Relaxed structures: Ir3Rh on amorphous ZrO2

The learned potential PET-MAD made the oxide and the electrode by melting and quenching. DFT then relaxed the atoms toward forces of 0.1 eV/Å.

A periodic stack of oxide and electrode (Ir65O84Rh21Zr42), relaxed in r2SCAN:
212
Lattice="10.5 0 0 0 10.5 0 0 0 26.8899" pbc="T T T"
Zr 3.405 2.676 0.089
O 6.678 5.492 0.06
Zr 1.089 6.058 0.249
Zr 9.432 9.418 0.659
Zr 10.066 2.412 0.761
O 8.086 7.694 0.784
Zr 6.818 1.144 0.991
O 0.488 4.313 1.028
O 0.288 0.444 1.243
O 3.549 0.419 1.22
O 5.234 2.788 1.202
O 0.268 7.816 1.161
O 5.049 8.158 1.341
O 7.967 2.903 1.363
O 7.71 9.933 1.738
Zr 6.683 4.481 1.845
O 4.81 5.608 1.86
O 2.58 2.663 2.009
O 2.082 6.083 2.144
Zr 7.074 8.028 2.446
O 2.585 8.734 2.372
Zr 1.959 0.167 2.48
O 10.345 2.613 2.834
O 5.938 0.954 2.927
O 7.574 5.979 2.902
Zr 3.877 7.179 2.895
Zr 1.338 4.159 3.021
Zr 4.376 2.413 3.247
Zr 0.799 7.614 3.195
O 8.901 8.083 3.485
O 10.472 5.718 3.571
O 5.978 3.779 3.686
O 0.548 9.64 3.661
O 5.571 7.617 3.949
O 8.609 0.678 4.027
O 3.235 4.115 3.994
O 2.969 0.944 4.066
O 2.454 7.213 4.467
Zr 8.802 6.188 4.601
Zr 6.638 0.566 4.826
Zr 9.575 2.436 4.758
O 8.53 4.196 4.897
O 0.874 3.507 4.965
Zr 9.548 9.62 5.064
O 5.046 1.956 5.227
O 7.55 9.22 5.448
O 10.404 7.65 5.469
O 5.069 9.811 5.452
Zr 6.429 3.819 5.689
O 10.271 0.882 5.946
O 7.581 2.083 5.903
O 7.041 6.117 5.912
Zr 2.714 4.005 5.96
Zr 3.493 0.421 6.063
Zr 5.894 7.958 6.131
Zr 1.898 7.56 6.437
O 1.982 9.646 6.42
O 4.696 4.309 6.505
O 3.992 7.564 6.639
O 2.581 2.144 6.736
O 1.88 5.563 6.845
Rh 7.377 1.066 7.829
Ir 9.957 0.918 7.909
Rh 7.597 5.517 7.966
Rh 4.136 2.773 8.171
Rh 1.297 2.654 8.454
Rh 1.445 9.771 8.534
Rh 4.058 8.136 8.634
Ir 6.917 8.766 8.663
Ir 4.985 0.093 8.81
Rh 2.515 5.012 8.77
Ir 9.429 6.908 9.011
Rh 9.259 3.053 9.089
Ir 6.66 3.003 9.349
Ir 1.496 7.299 9.345
Ir 9.351 9.463 9.378
Ir 2.825 1.124 9.654
Ir 6.007 6.446 9.666
Ir 4.616 4.267 10.11
Ir 0.206 4.987 10.072
Ir 7.133 0.425 10.252
Rh 0.3 1.05 10.374
Ir 8.063 4.924 10.438
Ir 3.619 6.616 10.713
Ir 5.472 8.761 10.816
Ir 2.712 9.184 10.805
Ir 2.192 3.404 10.854
Ir 4.966 1.715 10.96
Ir 7.964 7.727 11.004
Ir 0.16 8.2 11.336
Ir 8.544 2.384 11.521
Ir 8.894 10.113 11.878
Ir 6.314 3.728 12.012
Ir 2.606 1.171 12.183
Ir 1.497 5.881 12.176
Ir 0.097 3.631 12.332
Ir 5.874 6.46 12.326
Ir 9.425 6.039 12.377
Ir 3.826 4.701 12.621
Rh 6.71 1.018 12.834
Ir 4.396 9.908 12.823
Rh 0.074 1.122 13.061
Ir 3.404 7.387 13.164
Ir 6.841 8.818 13.166
Ir 1.628 9.392 13.196
Ir 4.632 2.361 13.699
Ir 9.637 8.42 13.794
Ir 8.375 3.983 13.881
Rh 2.118 3.2 13.97
Ir 7.703 6.477 14.233
Ir 5.817 4.624 14.429
Ir 0.318 5.042 14.46
Ir 8.414 0.153 14.584
Rh 2.759 0.751 14.707
Ir 1.307 7.436 14.892
Ir 5.321 7.175 14.95
Ir 3.1 5.446 15.055
Ir 5.754 10.396 15.093
Ir 10.217 2.456 15.205
Rh 3.423 8.911 15.287
Ir 6.981 2.304 15.38
Ir 0.306 10.249 15.369
Ir 9.537 6.848 15.977
Ir 7.434 8.425 16.049
Ir 4.526 1.869 16.339
Ir 7.634 4.743 16.393
Ir 1.953 2.281 16.526
Ir 4.785 4.513 16.824
Ir 10.198 4.582 16.948
Ir 7.503 0.338 17.047
Ir 3.463 6.921 17.197
Ir 1.63 8.858 17.155
Rh 5.026 9.015 17.242
Ir 8.973 2.416 17.433
Ir 2.324 4.615 17.459
Rh 6.138 6.612 17.523
Rh 9.557 9.011 17.509
Rh 3.11 0.231 17.864
Ir 0.536 0.527 17.877
Rh 6.502 2.852 17.945
Ir 0.912 6.62 17.876
Rh 8.726 6.423 18.311
Ir 5.492 0.568 18.603
Ir 3.653 2.713 18.603
Ir 0.754 2.923 18.668
Ir 7.238 8.777 18.667
Rh 8.892 0.507 19.188
O 6.76 3.507 19.869
O 4.787 5.644 20.186
O 8.546 5.602 20.307
O 5.539 0.6 20.568
Zr 0.147 5.746 20.619
Zr 6.64 6.502 20.576
O 3.458 2.381 20.735
O 10.38 3.544 20.695
O 7.043 8.507 20.686
O 1.247 7.417 20.826
O 8.281 1.513 20.941
Zr 5.056 3.685 20.947
O 2.059 4.952 21.074
Zr 8.321 3.526 21.181
Zr 0.822 9.373 21.169
Zr 3.304 6.676 21.323
O 3.071 8.969 21.305
O 1.528 0.76 21.414
Zr 3.746 0.299 21.522
Zr 7.235 10.401 21.548
Zr 1.643 2.925 21.576
O 9.352 9.494 21.682
O 6.742 4.814 21.996
O 5.258 7.22 22.038
O 4.129 4.551 22.592
O 10.111 5.748 22.565
O 5.753 2.473 22.667
O 5.454 10.095 22.893
O 8.822 3.25 23.194
O 3.254 1.14 23.299
O 2.947 6.794 23.281
O 0.828 8.906 23.261
O 7.823 0.316 23.553
O 1.464 3.47 23.555
Zr 9.307 9.379 23.746
Zr 5.525 8.127 23.782
O 7.598 8.081 23.838
Zr 6.107 4.245 23.924
O 10.284 0.673 24.317
Zr 3.001 4.791 24.279
Zr 9.867 4.86 24.338
Zr 5.191 1.27 24.359
O 7.808 5.335 24.486
O 3.883 9.015 24.625
Zr 8.62 1.883 24.716
O 4.946 5.78 24.718
Zr 2.081 8.023 24.662
Zr 1.753 0.96 24.805
O 4.289 3.215 24.905
O 1.343 5.972 25.005
O 6.715 2.534 25.101
O 3.674 0.997 25.743
O 9.688 3.262 25.72
O 9.353 8.714 25.677
Zr 7.881 6.973 25.791
O 5.864 7.824 25.828
O 1.784 9.734 25.812
O 9.696 6.041 26.071
O 5.851 0.163 26.358
O 1.486 2.195 26.356
O 3.106 4.763 26.541
O 2.972 7.463 26.546
O 8.674 0.926 26.699
Zr 4.76 6.292 26.794
Zr 4.061 9.519 26.759

A periodic stack of oxide and electrode (Ir65O84Rh21Zr42), relaxed in r2SCAN:
212
Lattice="10.5 0 0 0 10.5 0 0 0 26.6891" pbc="T T T"
Zr 7.269 1.037 0.048
O 8.335 9.717 0.077
Zr 2.472 2.894 0.277
O 3.357 1.06 0.503
Zr 7.223 5.634 0.473
Zr 9.827 2.95 0.671
O 1.076 4.171 1.168
O 0.421 6.909 1.173
O 0.728 1.704 1.398
O 3.179 6.114 1.384
Zr 9.334 8.465 1.358
O 8.362 1.892 1.643
O 8.936 4.661 1.647
Zr 2.285 8.137 1.645
O 0.728 9.398 1.682
O 6.059 1.192 1.778
O 3.701 3.094 2.088
O 6.166 4.808 2.058
O 3.74 9.589 2.235
O 8.163 7.209 2.404
Zr 4.15 1.155 2.57
Zr 0.435 5.375 2.748
O 8.912 9.789 2.824
Zr 4.043 4.961 2.87
Zr 0.422 0.443 3.045
O 6.284 9.385 3.266
Zr 7.426 0.794 3.4
Zr 7.726 4.484 3.359
O 4.968 6.643 3.638
O 2.583 7.752 3.557
O 2.316 1.133 3.793
O 2.11 4.833 3.767
O 9.54 1.562 3.994
Zr 4.518 8.612 4.04
O 9.696 4.417 4.189
O 0.159 6.88 4.21
Zr 7.638 8.203 4.217
O 5.349 1.133 4.274
O 7.273 2.807 4.268
O 7.473 5.939 4.695
O 4.497 4.224 4.793
O 0.784 9.814 4.773
O 8.026 10.047 5.196
Zr 1.694 7.709 5.447
O 5.931 8.036 5.465
O 3.242 9.377 5.563
Zr 5.425 6.056 5.738
Zr 1.974 0.712 5.828
Zr 5.669 2.524 5.838
Zr 9.403 2.495 5.792
Zr 9.522 5.894 5.813
O 1.08 2.748 5.907
Zr 2.539 4.281 5.87
O 3.386 6.464 5.852
O 8.705 7.725 5.964
O 3.647 2.142 6.2
O 1.003 5.711 6.394
O 7.543 1.836 6.538
O 6.335 4.358 6.479
O 10.248 0.778 6.695
O 9.046 4.209 6.789
Zr 9.201 9.489 6.786
O 0.552 8.468 6.997
Rh 3.53 9.368 7.62
Ir 1.498 2.88 8.157
Rh 4.056 1.812 8.293
Ir 7.132 1.549 8.445
Rh 3.515 4.609 8.418
Ir 6.088 4.868 8.441
Rh 4.42 6.992 8.356
Ir 8.706 5.242 8.571
Rh 0.907 5.449 8.591
Ir 9.963 1.226 8.744
Ir 5.531 10.129 8.697
Rh 1.467 8.101 8.831
Ir 6.997 7.371 8.856
Rh 1.916 0.342 8.994
Ir 8.028 9.72 9.271
Ir 9.487 7.483 9.643
Ir 10.167 3.537 9.952
Ir 7.543 3.324 10.132
Ir 3.432 9.144 10.222
Ir 4.964 3.396 10.339
Ir 2.763 6.349 10.33
Rh 10.445 9.712 10.303
Ir 2.275 3.622 10.44
Ir 5.466 6.122 10.602
Ir 3.491 1.275 10.826
Ir 5.932 8.743 10.82
Ir 6.199 1.062 10.906
Ir 8.03 5.851 10.947
Ir 8.863 1.117 11.188
Ir 0.944 1.508 11.208
Ir 0.308 5.758 11.372
Ir 1.473 8.113 11.72
Rh 3.838 4.85 12.214
Ir 9.005 3.868 12.285
Rh 4.029 7.617 12.379
Ir 9.278 7.605 12.441
Ir 6.455 4.518 12.621
Ir 4.63 10.207 12.606
Ir 7.389 9.781 12.745
Ir 4.771 2.35 12.833
Ir 1.244 3.746 12.812
Ir 6.645 7.174 12.82
Ir 10.399 9.889 12.877
Ir 7.397 2.027 13.155
Ir 2.335 1.416 13.531
Ir 10.1 1.824 13.452
Ir 2.055 6.156 13.552
Ir 2.446 9.337 13.794
Ir 10.038 5.453 13.984
Ir 3.235 3.827 14.476
Ir 4.852 5.967 14.451
Ir 5.799 0.699 14.748
Rh 0.32 7.994 14.691
Ir 5.094 8.649 14.699
Ir 8.011 8.171 14.806
Ir 8.486 0.312 14.917
Ir 7.466 5.56 14.853
Ir 5.728 3.46 15.138
Ir 8.797 3.234 15.163
Ir 0.692 0.1 15.284
Rh 1.046 2.823 15.456
Ir 2.924 7.458 15.593
Ir 3.625 1.547 15.836
Ir 1.417 5.38 16.02
Ir 9.526 6.475 16.288
Ir 6.821 9.642 16.631
Ir 2.996 9.783 16.622
Ir 7.138 1.828 16.796
Ir 9.455 9.197 16.822
Ir 9.711 1.466 16.972
Ir 3.463 3.8 17.005
Ir 5.401 5.611 16.978
Rh 7.305 7.183 17.249
Ir 7.673 4.442 17.287
Rh 4.83 8.139 17.309
Ir 10.145 3.955 17.379
Rh 1.046 7.759 17.407
Rh 3.116 6.18 17.847
Rh 5.062 0.524 17.934
Ir 0.995 10.452 17.96
Ir 5.598 3.227 18.183
Rh 2.634 1.815 18.385
Rh 8.006 0.129 18.552
Rh 9.438 6.202 18.749
Rh 1.749 4.119 18.807
Ir 10.462 2.018 19.32
O 0.77 5.69 19.701
O 8.036 8.962 19.795
O 4.694 0.127 19.851
Zr 10.062 9.028 19.856
O 5.905 3.221 20.184
O 4.037 8.065 20.287
Zr 2.548 6.645 20.44
Zr 6.088 9.174 20.394
O 9.11 2.988 20.535
O 9.896 0.46 20.643
O 1.434 8.411 20.685
O 8.868 5.948 20.812
Zr 3.012 9.86 20.915
Zr 4.111 3.028 21.168
Zr 10.368 4.522 21.167
O 3.454 4.949 21.332
O 2.897 1.447 21.501
O 7.033 0.153 21.638
O 6.458 7.476 21.593
Zr 7.402 3.151 21.69
O 1.043 6.054 22.148
O 9.683 8.755 22.105
O 4.759 9.568 22.162
Zr 8.959 0.116 22.509
O 5.595 2.283 22.548
Zr 8.024 6.257 22.644
O 2.985 7.259 22.736
O 1.936 9.908 22.726
O 0.983 3.51 22.794
O 8.98 4.325 22.785
O 6.521 4.663 22.789
Zr 5.022 7.549 23.02
Zr 0.913 8.068 23.032
O 8.149 1.979 23.16
Zr 2.507 5.089 23.292
Zr 5.845 0.403 23.416
Zr 2.065 1.46 23.431
O 3.522 3.288 23.358
O 0.015 1.064 23.479
O 9.638 6.668 23.824
O 6.864 7.127 24.071
O 7.553 9.968 24.132
Zr 9.806 2.942 24.156
O 4.465 5.749 24.167
O 3.716 0.641 24.366
Zr 5.445 3.666 24.426
O 5.119 8.904 24.529
O 0.766 8.205 24.987
O 6.042 1.779 25.149
O 1.948 5.768 25.156
O 1.408 2.455 25.283
O 9.893 4.411 25.638
Zr 10.477 6.418 25.629
Zr 7.014 8.503 25.557
O 8.923 1.985 25.807
O 6.819 4.388 25.751
Zr 3.994 10.026 26.033
O 3.982 4.064 26.092
Zr 3.837 6.186 26.123
O 8.552 7.128 26.418
O 3.171 8.21 26.459
O 5.768 6.93 26.609
O 5.871 9.94 26.593

A periodic stack of oxide and electrode (Ir65O84Rh21Zr42), relaxed in r2SCAN:
212
Lattice="10.5 0 0 0 10.5 0 0 0 26.7585" pbc="T T T"
O 2.564 2.472 0.177
Zr 7.335 2.715 0.236
O 9.123 3.759 0.313
Zr 3.853 4.258 0.484
O 1.123 8.527 0.547
Zr 7.093 9.602 0.499
O 5.215 2.531 0.685
O 2.458 5.702 0.934
O 0.352 1.049 0.99
O 8.111 0.99 0.963
O 9.125 9.228 1.213
O 2.906 0.104 1.323
O 5.527 0.064 1.385
O 7.787 6.271 1.398
O 0.78 3.575 1.776
O 5.151 5.109 1.759
O 10.405 6.105 1.83
Zr 5.643 6.979 2.057
O 4.141 8.339 2.085
O 7.282 3.419 2.226
Zr 2.117 1.871 2.263
Zr 2.042 8.979 2.32
Zr 9.214 4.269 2.401
O 3.315 3.619 2.492
O 6.971 8.657 2.482
Zr 9.565 0.411 2.606
Zr 8.804 7.547 2.751
Zr 1.762 5.166 2.93
Zr 5.414 2.849 3.013
O 1.198 0.292 3.294
O 9.584 2.346 3.33
O 1.988 7.178 3.314
Zr 5.007 9.98 3.266
O 3.891 1.25 3.403
O 10.341 8.833 3.391
O 8.406 5.679 3.665
O 6.37 1.15 3.802
O 5.633 6.862 4.064
O 0.093 4.65 4.165
O 3.194 9.335 4.244
O 1.843 2.512 4.393
O 8.793 0.117 4.462
O 5.344 3.607 4.792
O 2.672 5.332 4.836
O 8.418 7.786 4.886
Zr 2.316 0.5 5.195
O 5.868 9.462 5.154
Zr 10.412 2.785 5.253
Zr 2.37 7.404 5.324
Zr 9.174 5.812 5.495
Zr 9.929 9.132 5.535
Zr 7.109 0.455 5.586
O 0.267 7.069 5.729
Zr 6.068 7.489 5.815
O 8.682 3.749 5.86
O 0.345 0.87 5.97
Zr 3.168 3.697 5.982
O 1.524 9.178 6.116
O 3.548 1.644 6.263
O 7.251 5.886 6.325
O 4.11 7.55 6.348
Zr 6.537 3.939 6.465
O 1.222 3.669 6.619
O 8.345 9.713 6.73
O 6.59 1.921 6.854
O 4.67 4.734 6.877
Rh 0.713 0.876 8.064
Rh 1.008 8.609 8.239
Rh 3.349 1.344 8.336
Rh 3.614 7.693 8.357
Ir 7.677 8.789 8.374
Ir 1.693 3.426 8.616
Ir 5.749 2.126 8.825
Rh 5.291 4.943 8.784
Ir 1.726 6.043 8.901
Ir 5.371 9.93 9.194
Ir 10.024 4.83 9.342
Rh 7.638 3.892 9.482
Ir 8.097 6.405 9.515
Ir 7.727 0.574 9.595
Ir 5.827 7.455 9.575
Ir 9.702 2.252 9.672
Rh 2.733 9.622 9.791
Ir 10.358 7.424 10.091
Ir 10.137 10.206 10.121
Rh 1.607 1.533 10.431
Ir 3.895 3.614 10.457
Ir 3.676 6.247 10.481
Ir 4.227 1.118 10.764
Ir 8.054 8.604 10.862
Ir 1.417 4.263 11.044
Ir 6.018 5.242 11.165
Ir 6.272 2.615 11.391
Ir 9.267 3.991 11.614
Rh 2.024 7.854 11.613
Rh 4.565 8.539 11.612
Ir 6.346 10.471 11.676
Rh 8.641 1.414 11.876
Ir 8.038 6.328 12.298
Ir 10.273 8.831 12.297
Rh 2.705 10.266 12.356
Ir 0.132 6.106 12.505
Ir 2.805 2.349 12.687
Rh 0.485 0.905 12.803
Rh 2.655 5.59 12.971
Ir 4.785 3.947 13.149
Ir 5.053 6.556 13.182
Ir 6.92 8.5 13.182
Ir 0.567 3.511 13.417
Rh 7.402 3.93 13.412
Ir 6.789 1.462 13.776
Ir 4.91 10.1 13.883
Ir 8.812 10.262 13.932
Rh 3.038 8.232 13.976
Ir 9.204 7.723 14.42
Rh 9.1 2.353 14.634
Ir 0.761 9.508 14.629
Ir 7.081 6.157 14.718
Ir 4.426 1.89 14.809
Ir 9.494 5.077 14.759
Ir 2.696 3.73 14.947
Ir 1.121 6.706 14.856
Ir 1.031 1.643 15.264
Ir 3.645 6.102 15.369
Ir 5.377 8.046 15.364
Rh 5.479 4.176 15.73
Ir 6.912 10.183 15.787
Ir 2.992 10.338 15.787
Ir 9.45 0.192 16.394
Ir 7.12 2.295 16.436
Ir 0.853 4.621 16.569
Ir 7.632 7.82 16.605
Ir 7.856 4.821 16.882
Ir 9.926 6.808 16.853
Ir 2.93 2.113 17.142
Ir 3.407 8.02 17.059
Ir 9.678 2.699 17.201
Ir 1.011 8.897 17.178
Ir 5.096 0.767 17.279
Ir 5.519 6.259 17.32
Ir 3.32 4.663 17.507
Rh 5.752 8.892 17.958
Ir 5.208 3.175 18.195
Ir 1.551 6.44 18.246
Ir 7.516 0.411 18.294
Ir 0.508 0.691 18.387
Ir 9.224 8.965 18.36
Ir 2.917 10.258 18.372
Ir 9.739 4.913 18.675
Ir 1.193 3.11 18.77
Rh 7.731 3.144 18.864
Rh 7.626 6.889 18.953
Zr 4.322 7.28 19.65
O 2.335 7.237 19.954
O 4.795 2.285 20.069
O 6.949 0.104 20.315
Zr 4.803 0.209 20.329
O 10.001 8.588 20.316
O 2.718 10.36 20.397
O 7.428 3.897 20.743
O 9.9 5.11 20.733
Zr 5.442 3.952 21.048
O 4.861 5.893 20.991
O 5.096 8.563 21.016
Zr 7.985 9.016 20.999
Zr 0.661 6.869 21.057
O 7.419 6.969 21.151
Zr 0.755 10.252 21.228
Zr 0.555 3.52 21.596
O 10.349 1.587 21.81
O 1.606 5.343 22.095
Zr 8.307 5.338 22.152
O 1.49 8.378 22.182
O 4.529 0.59 22.349
O 9.379 9.757 22.47
O 4.386 3.255 22.668
O 9.707 6.842 22.664
Zr 5.581 7.176 22.685
O 6.474 4.738 22.844
O 1.873 0.225 22.873
O 9.375 3.692 22.936
O 7.054 8.886 22.934
O 7.251 1.097 22.96
O 1.763 3.11 23.27
Zr 3.154 1.654 23.49
Zr 8.996 1.723 23.463
O 4.206 6.056 23.563
O 4.459 8.675 23.664
Zr 5.842 10.368 23.734
Zr 2.375 8.911 23.943
Zr 2.488 5.175 23.96
Zr 9.004 8.27 23.95
O 7.407 6.728 24.07
Zr 5.665 3.624 24.336
O 4.838 1.746 24.725
O 0.355 9.078 24.714
O 1.997 6.996 24.888
O 7.488 2.646 24.966
O 2.944 0.081 25.123
O 10.174 1.469 25.222
O 3.793 4.125 25.214
O 8.405 9.614 25.484
O 1.013 4.647 25.597
O 9.453 6.895 25.777
O 5.82 10.254 25.751
O 6.304 4.637 26.065
Zr 7.493 6.267 26.139
Zr 10.242 10.055 26.326
Zr 0.48 2.937 26.501
Zr 4.215 0.771 26.637
Zr 0.815 6.564 26.594
O 6.266 7.713 26.756

A periodic stack of oxide and electrode (Ir65O84Rh21Zr42), relaxed in r2SCAN:
212
Lattice="10.5 0 0 0 10.5 0 0 0 26.4507" pbc="T T T"
Zr 7.872 5.605 0.038
O 8.698 3.27 0.121
O 6.092 4.144 0.081
Zr 6.876 2.109 0.183
Zr 4.073 10.353 0.443
Zr 4.483 5.501 0.533
O 2.591 6.166 0.554
O 8.078 0.228 0.673
O 8.547 7.559 1.015
O 0.016 1.616 1.052
O 0.549 4.113 1.196
O 2.74 1.224 1.321
O 0.031 9.41 1.436
O 5.267 1.457 1.462
O 3.51 4.087 1.649
O 5.801 9.303 1.58
O 0.467 6.853 1.885
O 8.124 4.922 1.954
O 5.465 6.477 1.977
O 3.142 9.275 1.973
Zr 9.393 3.186 2.219
O 7.587 2.188 2.255
Zr 1.813 5.323 2.289
Zr 1.196 0.434 2.44
Zr 3.862 2.426 2.781
Zr 6.758 0.389 2.923
Zr 9.704 8.061 2.943
Zr 4.439 8.18 3.051
Zr 6.727 5.421 3.342
O 3.108 6.593 3.393
O 10.237 1.696 3.567
O 8.309 9.547 3.579
O 5.305 3.95 3.707
O 10.453 4.335 3.715
O 2.308 1.535 3.84
O 8.162 6.881 3.812
O 5.212 1.4 3.998
O 0.447 9.582 4.08
O 2.617 4.07 4.182
O 5.787 9.393 4.213
O 5.536 6.7 4.542
O 7.814 4.237 4.706
O 0.071 7.067 4.674
O 7.692 1.294 4.796
O 3.279 9.109 4.774
Zr 0.972 2.894 4.877
Zr 9.402 0.286 5.146
Zr 3.918 5.43 5.084
Zr 6.278 2.772 5.255
Zr 7.23 8.145 5.253
Zr 9.405 5.465 5.388
Zr 1.549 8.294 5.495
O 2.603 6.608 6.021
Zr 4.622 10.092 5.991
O 0.264 1.409 6.114
O 5.235 4.341 6.202
O 0.146 4.17 6.332
O 8.002 6.571 6.324
O 8.451 9.41 6.297
O 5.276 1.469 6.495
O 5.693 8.466 6.534
Rh 1.667 1.011 7.659
Ir 0.904 9.078 7.932
Ir 2.611 6.846 8.044
Ir 5.495 4.809 8.162
Ir 10.071 4.301 8.341
Rh 7.856 6.257 8.316
Ir 5.315 7.577 8.339
Rh 5.694 1.971 8.408
Rh 2.976 4.021 8.413
Ir 8.543 9.044 8.433
Ir 3.407 9.569 8.393
Rh 10.433 6.885 8.538
Ir 7.666 3.57 8.568
Ir 7.998 1.014 9.026
Ir 6.02 9.96 9.11
Ir 3.419 1.415 9.393
Ir 10.356 0.37 9.548
Ir 1.23 2.656 9.681
Ir 1.487 5.402 9.962
Ir 4.098 5.975 9.974
Ir 1.867 8.067 10.206
Ir 7.161 7.839 10.33
Ir 9.291 2.877 10.427
Rh 4.576 3.53 10.398
Ir 6.723 5.223 10.464
Ir 9.354 5.694 10.609
Ir 9.733 8.428 10.58
Ir 4.491 8.493 10.577
Rh 6.808 2.343 10.952
Ir 4.925 0.551 11.278
Rh 2.42 10.258 11.528
Ir 8.514 0.245 11.55
Ir 2.819 2.421 11.882
Ir 0.381 1.391 11.951
Ir 0.569 4.036 11.999
Ir 0.724 6.71 12.187
Rh 5.473 6.668 12.194
Ir 3.101 5.138 12.251
Ir 8.335 4.05 12.509
Rh 6.419 9.088 12.472
Ir 3.011 7.894 12.616
Rh 5.679 4.084 12.687
Ir 8.661 7.38 12.719
Rh 0.212 9.332 12.803
Ir 6.514 1.079 13.268
Ir 4.24 10.112 13.598
Ir 9.003 1.765 13.701
Rh 1.974 1.015 13.946
Ir 4.356 2.321 14.12
Ir 2.107 3.695 14.141
Ir 9.947 5.331 14.106
Ir 8.277 9.714 14.145
Ir 7.138 5.788 14.15
Ir 2.004 6.268 14.419
Ir 5.077 7.783 14.53
Ir 4.484 5.201 14.691
Ir 6.997 3.24 14.821
Ir 2.123 8.922 14.811
Ir 10.07 7.843 14.96
Ir 10.468 0.013 15.229
Ir 6.034 10.069 15.58
Ir 9.506 3.31 15.737
Ir 7.333 7.771 15.91
Rh 3.577 0.546 16.006
Ir 8.102 1.148 16.135
Rh 1.219 1.963 16.413
Ir 3.432 3.407 16.373
Ir 1.032 4.695 16.364
Ir 8.985 5.856 16.43
Ir 6.366 5.434 16.618
Ir 5.633 1.996 16.735
Ir 1.607 7.258 16.777
Ir 3.869 8.512 16.801
Ir 3.842 5.97 17.174
Ir 1.571 9.849 17.196
Ir 9.803 8.377 17.481
Rh 7.648 3.464 17.595
Ir 7.644 9.68 17.696
Ir 9.832 0.467 17.887
Rh 5.933 7.615 18.069
Rh 10.308 3.153 18.21
Rh 5.122 10.262 18.159
Rh 3.282 1.727 18.287
Ir 4.998 3.887 18.354
Rh 0.03 5.952 18.414
Ir 2.305 4.392 18.583
O 0.5 10.16 19.89
O 7.805 6.042 20.011
O 5.608 0.067 20.222
O 0.049 2.81 20.198
O 5.334 7.643 20.158
Zr 7.585 0.363 20.266
O 2.861 1.31 20.262
Zr 7.244 4.159 20.381
O 5.201 4.684 20.352
O 0.142 6.536 20.405
O 7.915 2.243 20.632
O 2.62 5.075 20.575
Zr 0.707 8.396 20.82
O 2.731 8.369 20.836
Zr 3.716 3.226 21.025
Zr 0.567 4.599 21.007
Zr 0.841 1.229 21.118
Zr 7.202 7.46 21.101
O 8.377 9.147 21.101
Zr 3.841 10.208 21.134
Zr 4.082 6.512 21.224
O 9.032 4.421 21.77
O 9.626 0.839 22.074
O 1.834 2.918 22.108
O 4.339 1.621 22.334
O 6.61 3.575 22.31
O 7.133 0.501 22.516
O 5.815 6.632 22.455
O 2.135 0.19 22.585
O 3.93 4.562 22.713
O 0.305 8.82 22.733
O 8.464 7.283 22.817
Zr 8.349 2.315 22.896
O 0.793 5.494 22.889
O 4.614 9.466 22.916
O 3.357 7.265 23.093
Zr 8.817 9.513 23.221
Zr 9.252 5.566 23.508
Zr 5.549 0.67 23.845
Zr 2.634 2.057 23.958
O 9.636 3.467 24.039
Zr 5.678 4.108 24.019
Zr 2.444 5.652 24.106
Zr 2.397 9.098 24.061
Zr 5.303 7.651 24.223
O 6.858 9.044 24.301
O 8.946 0.661 24.453
O 6.937 2.332 24.498
O 7.464 5.152 24.465
O 4.476 2.595 24.692
O 1.474 7.249 24.812
O 3.39 0.356 24.877
O 4.475 5.692 24.91
O 0.903 1.559 25.023
O 2.004 3.869 24.95
O 9.262 8.793 25.359
O 4.01 8.561 25.484
O 9.766 5.852 25.603
O 1.24 9.498 25.706
O 5.88 0.311 25.83
Zr 0.188 3.287 25.786
O 6.4 7.062 25.986
Zr 10.084 0.193 26.051
Zr 0.273 7.66 26.407
Zr 7.3 8.959 26.412
